Relaxed structures from a DFT study of these cases:
- F in place of one Si atom in the top plane of the Ni/Si-terminated NiSi(111) surface; axes b < a < c
- F in place of one Si atom 0.3 Å below the Ni/Si-terminated NiSi(111) surface; axes b < a < c
- F in place of one Si atom 2.5 Å below the Ni/Si-terminated NiSi(111) surface; axes b < a < c
- F in place of one Si atom 4.9 Å below the Ni/Si-terminated NiSi(111) surface; axes b < a < c

They can include metastable forms, forms that only their symmetry keeps from distorting, and reference structures, such as a clean host or a free molecule. Many lattices were held, and may come from another functional. Learned potentials proposed many of the starting structures, and made any amorphous part.

A slab (1 F, 36 Ni and 39 Si atoms), relaxed in rev-vdW-DF2 with the first 26 atoms held:
76
Lattice="10.154 0 0 -0.47 7.5943 0 0 0 24.3" pbc="T T F"
Si 8.977 0.833 5.5
Si 3.665 4.63 5.5
Ni 1.128 0.699 5.714
Ni 5.97 4.496 5.714
Si 5.958 2.223 5.849
Si 0.646 6.02 5.849
Si 3.379 1.497 5.925
Si 8.221 5.294 5.925
Ni 8.209 3.022 6.06
Ni 2.897 6.819 6.06
Si 0.36 2.887 6.274
Si 5.202 6.684 6.274
Ni 7.278 0.711 7.01
Ni 1.966 4.508 7.01
Ni 4.285 3.147 7.279
Ni 9.127 6.944 7.279
Si 1.049 0.97 8.015
Si 5.891 4.768 8.015
Ni 3.354 0.836 8.229
Ni 8.196 4.633 8.229
Si 5.605 1.635 8.44
Si 8.184 2.361 8.365
Si 0.293 5.432 8.44
Si 2.872 6.158 8.365
Ni 0.281 3.159 8.575
Ni 5.123 6.956 8.575
Si 2.586 3.02 8.775
Si 7.428 6.823 8.77
Ni 9.513 0.856 9.562
Ni 4.186 4.658 9.556
Ni 6.497 3.298 9.795
Ni 1.189 7.086 9.802
Si 3.252 1.122 10.527
Si 8.079 4.946 10.517
Ni 0.25 4.805 10.742
Ni 5.567 1.004 10.754
Si 7.817 1.784 10.94
Si 0.224 2.542 10.875
Si 5.047 6.328 10.907
Si 2.491 5.571 11.011
Ni 2.478 3.303 11.094
Ni 7.311 7.106 11.081
Si 4.794 3.176 11.298
Si 9.631 6.964 11.318
Ni 1.524 1.014 12.003
Ni 6.372 4.83 12.037
Ni 8.686 3.473 12.263
Ni 3.374 7.247 12.318
Si 5.426 1.289 13.076
Si 0.144 5.086 13.065
Ni 7.747 1.172 13.218
Si 9.991 1.945 13.432
Si 2.414 2.667 13.393
Ni 2.453 4.943 13.381
Si 7.235 6.498 13.399
Si 4.667 5.738 13.534
Ni 4.649 3.46 13.558
Ni 9.506 7.258 13.597
Si 6.981 3.355 13.784
Si 1.673 7.135 13.811
Ni 8.561 5.007 14.537
Ni 3.683 1.146 14.561
Ni 0.711 3.605 14.832
Ni 5.584 7.426 14.796
Si 7.509 1.416 15.595
Ni 9.814 1.394 15.65
Ni 4.753 4.93 15.65
Si 1.947 2.005 15.844
Si 4.898 2.604 15.779
Si 1.769 5.314 15.792
Ni 1.107 7.416 15.924
Ni 6.858 3.651 16.008
Si 6.79 5.931 16.02
Si 9.139 6.782 15.995
Si 9.054 3.418 16.249
F 2.992 5.095 16.941

A slab (1 F, 36 Ni and 39 Si atoms), relaxed in rev-vdW-DF2 with the first 26 atoms held:
76
Lattice="10.154 0 0 -0.47 7.5943 0 0 0 24.3" pbc="T T F"
Si 8.977 0.833 5.5
Si 3.665 4.63 5.5
Ni 1.128 0.699 5.714
Ni 5.97 4.496 5.714
Si 5.958 2.223 5.849
Si 0.646 6.02 5.849
Si 3.379 1.497 5.925
Si 8.221 5.294 5.925
Ni 8.209 3.022 6.06
Ni 2.897 6.819 6.06
Si 0.36 2.887 6.274
Si 5.202 6.684 6.274
Ni 7.278 0.711 7.01
Ni 1.966 4.508 7.01
Ni 4.285 3.147 7.279
Ni 9.127 6.944 7.279
Si 1.049 0.97 8.015
Si 5.891 4.768 8.015
Ni 3.354 0.836 8.229
Ni 8.196 4.633 8.229
Si 5.605 1.635 8.44
Si 8.184 2.361 8.365
Si 0.293 5.432 8.44
Si 2.872 6.158 8.365
Ni 0.281 3.159 8.575
Ni 5.123 6.956 8.575
Si 2.586 3.021 8.775
Si 7.427 6.819 8.77
Ni 9.508 0.855 9.556
Ni 4.184 4.656 9.553
Ni 6.501 3.299 9.79
Ni 1.184 7.086 9.801
Si 3.254 1.114 10.53
Si 8.081 4.941 10.524
Ni 0.247 4.803 10.749
Ni 5.575 0.997 10.754
Si 7.82 1.788 10.936
Si 0.23 2.537 10.874
Si 5.044 6.324 10.9
Si 2.488 5.572 11.004
Ni 2.482 3.302 11.093
Ni 7.309 7.102 11.087
Si 4.797 3.166 11.283
Si 9.628 6.966 11.322
Ni 1.525 1 12.012
Ni 6.374 4.83 12.042
Ni 8.691 3.472 12.28
Ni 3.363 7.243 12.325
Si 5.42 1.269 13.079
Si 0.147 5.099 13.076
Ni 7.73 1.165 13.202
Si 9.978 1.926 13.424
Si 2.407 2.638 13.388
Ni 2.445 4.946 13.38
Si 7.251 6.489 13.412
Ni 4.646 3.454 13.523
Si 4.677 5.755 13.511
Ni 9.515 7.253 13.614
Si 6.973 3.358 13.795
Si 1.672 7.136 13.84
Ni 3.689 1.146 14.568
Ni 8.587 5.024 14.578
Ni 0.711 3.593 14.759
Ni 5.603 7.399 14.814
Si 7.573 1.401 15.585
Ni 4.766 4.914 15.633
Ni 9.899 1.415 15.67
Si 4.84 2.643 15.807
Si 2.566 4.574 15.779
Si 2.017 2.023 15.956
Ni 6.87 3.617 16.023
Si 9.055 6.859 16.005
Ni 1.114 7.403 15.987
Si 6.811 5.92 16.065
Si 9.083 3.429 16.24
F 1.905 5.702 16.892

A slab (1 F, 36 Ni and 39 Si atoms), relaxed in rev-vdW-DF2 with the first 26 atoms held:
76
Lattice="10.154 0 0 -0.47 7.5943 0 0 0 24.3" pbc="T T F"
Si 8.977 0.833 5.5
Si 3.665 4.63 5.5
Ni 1.128 0.699 5.714
Ni 5.97 4.496 5.714
Si 5.958 2.223 5.849
Si 0.646 6.02 5.849
Si 3.379 1.497 5.925
Si 8.221 5.294 5.925
Ni 8.209 3.022 6.06
Ni 2.897 6.819 6.06
Si 0.36 2.887 6.274
Si 5.202 6.684 6.274
Ni 7.278 0.711 7.01
Ni 1.966 4.508 7.01
Ni 4.285 3.147 7.279
Ni 9.127 6.944 7.279
Si 1.049 0.97 8.015
Si 5.891 4.768 8.015
Ni 3.354 0.836 8.229
Ni 8.196 4.633 8.229
Si 5.605 1.635 8.44
Si 8.184 2.361 8.365
Si 0.293 5.432 8.44
Si 2.872 6.158 8.365
Ni 0.281 3.159 8.575
Ni 5.123 6.956 8.575
Si 2.585 3.019 8.772
Si 7.425 6.817 8.776
Ni 9.499 0.851 9.547
Ni 4.192 4.658 9.55
Ni 6.493 3.294 9.797
Ni 1.178 7.094 9.792
Si 3.241 1.125 10.535
Si 8.076 4.938 10.529
Ni 0.248 4.792 10.748
Ni 5.563 1 10.764
Si 7.813 1.776 10.936
Si 0.222 2.517 10.89
Si 2.499 5.585 10.941
Si 5.05 6.326 10.91
Ni 2.467 3.298 11.076
Ni 7.308 7.096 11.097
Si 4.785 3.172 11.293
Si 9.632 6.972 11.308
Ni 1.54 1.01 12.058
Ni 6.362 4.829 12.051
Ni 8.673 3.456 12.268
Ni 3.373 7.254 12.32
Si 5.41 1.269 13.106
Si 0.119 5.056 13.071
Ni 7.731 1.161 13.212
Ni 2.414 4.908 13.181
Si 2.416 2.66 13.429
Si 7.232 6.482 13.422
Si 9.985 1.95 13.462
Ni 4.639 3.473 13.535
Si 4.619 5.749 13.581
Ni 9.497 7.251 13.577
Si 6.966 3.341 13.795
Si 1.672 7.066 13.803
Ni 3.667 1.162 14.617
Ni 8.577 4.993 14.557
Ni 5.605 7.401 14.84
Ni 0.806 3.597 14.86
Si 7.583 1.381 15.602
Si 2.383 5.247 15.596
Ni 9.927 1.345 15.672
Ni 4.701 4.943 15.714
Si 4.914 2.652 15.766
Ni 1.284 7.289 15.935
Ni 6.906 3.629 16.03
Si 6.855 5.92 16.038
Si 9.269 6.724 15.975
Si 1.988 1.975 16.064
Si 9.121 3.373 16.201
F 2.371 2.476 17.58

A slab (1 F, 36 Ni and 39 Si atoms), relaxed in rev-vdW-DF2 with the first 26 atoms held:
76
Lattice="10.154 0 0 -0.47 7.5943 0 0 0 24.3" pbc="T T F"
Si 8.977 0.833 5.5
Si 3.665 4.63 5.5
Ni 1.128 0.699 5.714
Ni 5.97 4.496 5.714
Si 5.958 2.223 5.849
Si 0.646 6.02 5.849
Si 3.379 1.497 5.925
Si 8.221 5.294 5.925
Ni 8.209 3.022 6.06
Ni 2.897 6.819 6.06
Si 0.36 2.887 6.274
Si 5.202 6.684 6.274
Ni 7.278 0.711 7.01
Ni 1.966 4.508 7.01
Ni 4.285 3.147 7.279
Ni 9.127 6.944 7.279
Si 1.049 0.97 8.015
Si 5.891 4.768 8.015
Ni 3.354 0.836 8.229
Ni 8.196 4.633 8.229
Si 5.605 1.635 8.44
Si 8.184 2.361 8.365
Si 0.293 5.432 8.44
Si 2.872 6.158 8.365
Ni 0.281 3.159 8.575
Ni 5.123 6.956 8.575
Si 2.582 3.021 8.773
Si 7.427 6.819 8.774
Ni 4.188 4.652 9.541
Ni 9.504 0.854 9.561
Ni 6.504 3.299 9.801
Ni 1.168 7.089 9.805
Si 3.233 1.137 10.52
Si 8.086 4.937 10.532
Ni 5.554 0.997 10.731
Ni 0.249 4.805 10.779
Si 0.221 2.534 10.89
Si 2.498 5.578 10.937
Si 5.051 6.324 10.886
Si 7.804 1.77 10.956
Ni 2.473 3.304 11.092
Ni 7.3 7.097 11.09
Si 4.789 3.173 11.287
Si 9.617 6.976 11.337
Ni 1.529 1.021 12.036
Ni 6.375 4.825 12.052
Ni 8.691 3.454 12.273
Ni 3.351 7.258 12.274
Si 5.441 1.279 13.049
Si 0.065 5.11 13.122
Ni 7.756 1.143 13.248
Ni 2.399 4.946 13.211
Si 2.36 2.689 13.433
Si 4.647 5.741 13.442
Si 9.991 1.919 13.469
Ni 4.636 3.471 13.547
Si 7.247 6.487 13.455
Ni 9.478 7.245 13.613
Si 6.956 3.296 13.747
Si 1.626 7.116 13.792
Ni 3.721 1.196 14.506
Ni 8.463 4.938 14.593
Ni 0.661 3.64 14.838
Ni 5.491 7.387 14.844
Ni 9.773 1.289 15.638
Si 7.378 1.406 15.641
Si 2.184 5.152 15.626
Ni 4.532 5.151 15.675
Si 4.407 2.921 15.922
Ni 6.605 3.595 15.916
Si 1.934 2.039 15.976
Si 6.756 5.859 15.991
Ni 1.341 7.377 15.952
Si 8.895 3.285 16.118
Si 3.571 7.164 16.164
F 7.389 6.409 17.397

A slab (1 F, 36 Ni and 39 Si atoms), relaxed in rev-vdW-DF2 with the first 26 atoms held:
76
Lattice="10.154 0 0 -0.47 7.5943 0 0 0 24.3" pbc="T T F"
Si 8.977 0.833 5.5
Si 3.665 4.63 5.5
Ni 1.128 0.699 5.714
Ni 5.97 4.496 5.714
Si 5.958 2.223 5.849
Si 0.646 6.02 5.849
Si 3.379 1.497 5.925
Si 8.221 5.294 5.925
Ni 8.209 3.022 6.06
Ni 2.897 6.819 6.06
Si 0.36 2.887 6.274
Si 5.202 6.684 6.274
Ni 7.278 0.711 7.01
Ni 1.966 4.508 7.01
Ni 4.285 3.147 7.279
Ni 9.127 6.944 7.279
Si 1.049 0.97 8.015
Si 5.891 4.768 8.015
Ni 3.354 0.836 8.229
Ni 8.196 4.633 8.229
Si 5.605 1.635 8.44
Si 8.184 2.361 8.365
Si 0.293 5.432 8.44
Si 2.872 6.158 8.365
Ni 0.281 3.159 8.575
Ni 5.123 6.956 8.575
Si 2.583 3.022 8.773
Si 7.427 6.816 8.771
Ni 4.191 4.654 9.55
Ni 9.502 0.854 9.553
Ni 6.496 3.296 9.8
Ni 1.167 7.09 9.8
Si 3.219 1.134 10.527
Si 8.09 4.929 10.528
Ni 5.547 1 10.737
Ni 0.253 4.805 10.794
Si 7.801 1.771 10.944
Si 0.204 2.529 10.903
Si 2.502 5.584 10.931
Si 5.048 6.33 10.889
Ni 2.459 3.303 11.088
Ni 7.299 7.095 11.086
Si 4.777 3.168 11.292
Si 9.616 6.974 11.312
Ni 6.365 4.819 12.024
Ni 1.511 1.016 12.05
Ni 8.671 3.441 12.283
Ni 3.357 7.262 12.285
Si 5.411 1.295 13.053
Si 0.074 5.083 13.139
Ni 7.715 1.136 13.242
Ni 2.396 4.932 13.186
Si 2.349 2.674 13.418
Si 7.256 6.464 13.411
Si 9.948 1.925 13.522
Si 4.641 5.729 13.45
Ni 4.609 3.46 13.559
Ni 9.459 7.25 13.565
Si 6.939 3.319 13.772
Si 1.618 7.09 13.794
Ni 3.699 1.153 14.541
Ni 8.497 4.925 14.595
Ni 5.484 7.416 14.823
Ni 0.693 3.602 14.896
Si 7.492 1.391 15.611
Si 2.23 5.161 15.581
Ni 4.583 5.131 15.666
Ni 9.877 1.299 15.757
Si 4.564 2.881 15.925
Si 6.792 5.894 15.868
Si 2.152 2.192 16.009
Ni 6.72 3.616 15.989
Ni 1.427 7.471 15.991
Si 8.988 3.327 16.225
Si 3.651 7.152 16.265
F -0.31 7.311 16.831

A slab (1 F, 36 Ni and 39 Si atoms), relaxed in rev-vdW-DF2 with the first 26 atoms held:
76
Lattice="10.154 0 0 -0.47 7.5943 0 0 0 24.3" pbc="T T F"
Si 8.977 0.833 5.5
Si 3.665 4.63 5.5
Ni 1.128 0.699 5.714
Ni 5.97 4.496 5.714
Si 5.958 2.223 5.849
Si 0.646 6.02 5.849
Si 3.379 1.497 5.925
Si 8.221 5.294 5.925
Ni 8.209 3.022 6.06
Ni 2.897 6.819 6.06
Si 0.36 2.887 6.274
Si 5.202 6.684 6.274
Ni 7.278 0.711 7.01
Ni 1.966 4.508 7.01
Ni 4.285 3.147 7.279
Ni 9.127 6.944 7.279
Si 1.049 0.97 8.015
Si 5.891 4.768 8.015
Ni 3.354 0.836 8.229
Ni 8.196 4.633 8.229
Si 5.605 1.635 8.44
Si 8.184 2.361 8.365
Si 0.293 5.432 8.44
Si 2.872 6.158 8.365
Ni 0.281 3.159 8.575
Ni 5.123 6.956 8.575
Si 2.585 3.016 8.763
Si 7.424 6.821 8.772
Ni 9.493 0.852 9.548
Ni 4.192 4.651 9.551
Ni 6.488 3.299 9.812
Ni 1.183 7.092 9.812
Si 3.231 1.132 10.522
Si 8.073 4.953 10.52
Ni 0.243 4.803 10.73
Ni 5.546 1.024 10.771
Si 0.193 2.54 10.876
Si 5.048 6.333 10.893
Si 7.804 1.78 10.954
Si 2.498 5.559 10.953
Ni 2.46 3.287 11.06
Ni 7.294 7.107 11.089
Si 4.775 3.191 11.334
Si 9.619 6.978 11.33
Ni 1.456 1.068 12.005
Ni 6.364 4.831 12.039
Ni 3.42 7.207 12.24
Ni 8.677 3.487 12.261
Si 0.124 5.135 13.045
Si 5.393 1.283 13.113
Ni 7.705 1.161 13.231
Ni 2.416 4.875 13.223
Si 9.967 1.964 13.443
Si 2.44 2.664 13.392
Si 7.208 6.486 13.412
Si 4.639 5.737 13.506
F 1.768 7.401 13.497
Ni 4.687 3.48 13.622
Ni 9.389 7.259 13.604
Si 6.989 3.335 13.784
Ni 8.57 4.991 14.532
Ni 3.799 1.337 14.775
Ni 0.7 3.672 14.82
Ni 5.551 7.43 14.865
Si 7.515 1.435 15.627
Ni 9.885 1.37 15.635
Si 2.286 5.157 15.595
Ni 4.675 5.2 15.786
Ni 1.352 7.382 15.833
Si 1.935 2.076 15.872
Si 9.31 6.735 15.942
Si 4.585 3.004 16.023
Ni 6.756 3.671 15.984
Si 6.937 5.954 16.016
Si 3.586 7.119 16.13
Si 8.993 3.383 16.233

A slab (1 F, 36 Ni and 39 Si atoms), relaxed in rev-vdW-DF2 with the first 26 atoms held:
76
Lattice="10.154 0 0 -0.47 7.5943 0 0 0 24.3" pbc="T T F"
Si 8.977 0.833 5.5
Si 3.665 4.63 5.5
Ni 1.128 0.699 5.714
Ni 5.97 4.496 5.714
Si 5.958 2.223 5.849
Si 0.646 6.02 5.849
Si 3.379 1.497 5.925
Si 8.221 5.294 5.925
Ni 8.209 3.022 6.06
Ni 2.897 6.819 6.06
Si 0.36 2.887 6.274
Si 5.202 6.684 6.274
Ni 7.278 0.711 7.01
Ni 1.966 4.508 7.01
Ni 4.285 3.147 7.279
Ni 9.127 6.944 7.279
Si 1.049 0.97 8.015
Si 5.891 4.768 8.015
Ni 3.354 0.836 8.229
Ni 8.196 4.633 8.229
Si 5.605 1.635 8.44
Si 8.184 2.361 8.365
Si 0.293 5.432 8.44
Si 2.872 6.158 8.365
Ni 0.281 3.159 8.575
Ni 5.123 6.956 8.575
Si 2.579 3.026 8.767
Si 7.43 6.824 8.797
Ni 9.436 0.885 9.516
Ni 4.194 4.648 9.548
Ni 6.513 3.306 9.812
Ni 1.24 7.034 9.756
Si 3.212 1.138 10.531
Si 8.091 4.994 10.535
Ni 5.519 1.013 10.735
Ni 0.234 4.735 10.744
Si 7.793 1.75 10.94
Si 0.197 2.523 10.889
Si 2.471 5.538 10.932
Si 5.012 6.335 10.884
Ni 2.457 3.28 11.085
Ni 7.192 7.075 11.098
F -0.327 7.288 11.145
Si 4.769 3.163 11.3
Ni 6.33 4.811 12.024
Ni 1.531 1.081 12.129
Ni 8.642 3.48 12.245
Ni 3.309 7.242 12.261
Si 0.069 5.101 13.039
Si 5.391 1.267 13.06
Ni 7.704 1.128 13.196
Ni 2.372 4.937 13.219
Si 2.367 2.691 13.435
Si 7.191 6.47 13.391
Si 9.918 1.942 13.488
Si 4.616 5.748 13.469
Ni 4.631 3.469 13.58
Ni 9.407 7.244 13.608
Si 6.947 3.3 13.75
Si 1.584 7.108 13.79
Ni 3.686 1.168 14.539
Ni 8.517 4.974 14.534
Ni 0.673 3.621 14.843
Ni 5.522 7.404 14.858
Si 7.517 1.385 15.602
Si 2.175 5.201 15.618
Ni 9.897 1.4 15.749
Ni 4.567 5.164 15.694
Si 4.431 2.927 15.932
Ni 6.645 3.61 15.938
Si 9.302 6.743 15.9
Si 2.027 2.115 16.017
Si 6.856 5.899 15.989
Ni 1.359 7.42 16.002
Si 8.914 3.391 16.224
Si 3.619 7.166 16.233
